Relaxed surfaces of Fr2PtSb2 (Cmcm)

Miller indices refer to the conventional cell with roughly a = 7.4 Å, b = 16.0 Å, c = 6.7 Å. A slab's termination, or an adsorbate's site, needn't be the most stable one. Unless it was free, the lattice is the bulk crystal's, which may come from another functional.

A (010) slab (8 Fr, 4 Pt and 8 Sb atoms), relaxed in r2SCAN+rVV10:
20
Lattice="6.9432 0 0 0 7.6191 0 0 0 30.2983" pbc="T T F"
Fr 1.736 0 8.348
Sb 5.207 1.405 9.895
Fr 1.736 3.81 9.944
Sb 5.207 6.214 9.895
Pt 0.018 0 11.341
Pt 3.454 0 11.341
Sb 1.736 1.4 12.837
Sb 1.736 6.219 12.837
Fr 5.207 3.81 12.97
Fr 5.207 0 14.36
Fr 1.736 3.81 15.938
Fr 1.736 0 17.329
Sb 5.207 2.41 17.461
Sb 5.207 5.209 17.461
Pt 3.489 3.81 18.957
Pt 6.926 3.81 18.957
Fr 5.207 0 20.354
Sb 1.736 2.405 20.403
Sb 1.736 5.214 20.403
Fr 5.207 3.81 21.95

A (130) slab (12 Fr, 6 Pt and 12 Sb atoms), relaxed in r2SCAN+rVV10:
30
Lattice="6.9432 0 0 0 13.709 0 0 0 30.1402" pbc="T T F"
Fr 1.736 6.182 8.057
Sb 5.207 4.919 8.983
Fr 5.207 1.412 10.284
Sb 5.207 7.297 10.438
Pt 3.476 5.363 10.977
Pt 6.939 5.363 10.977
Sb 1.736 3.306 11.095
Fr 1.736 8.99 11.638
Fr 1.736 13.159 12.49
Sb 1.736 5.427 12.963
Sb 5.207 11.336 13.064
Fr 5.207 3.678 13.444
Fr 5.207 7.638 14.327
Sb 5.207 13.67 14.631
Pt 0 11.698 15.07
Pt 3.472 11.698 15.07
Sb 1.736 9.725 15.509
Fr 1.736 2.048 15.813
Fr 1.736 6.009 16.696
Sb 1.736 12.059 17.077
Sb 5.207 4.259 17.177
Fr 5.207 10.236 17.65
Fr 5.207 0.696 18.502
Sb 5.207 6.38 19.046
Pt 0.005 4.323 19.163
Pt 3.467 4.323 19.163
Sb 1.736 2.389 19.702
Fr 1.736 8.274 19.856
Sb 1.736 4.768 21.158
Fr 5.207 3.505 22.083
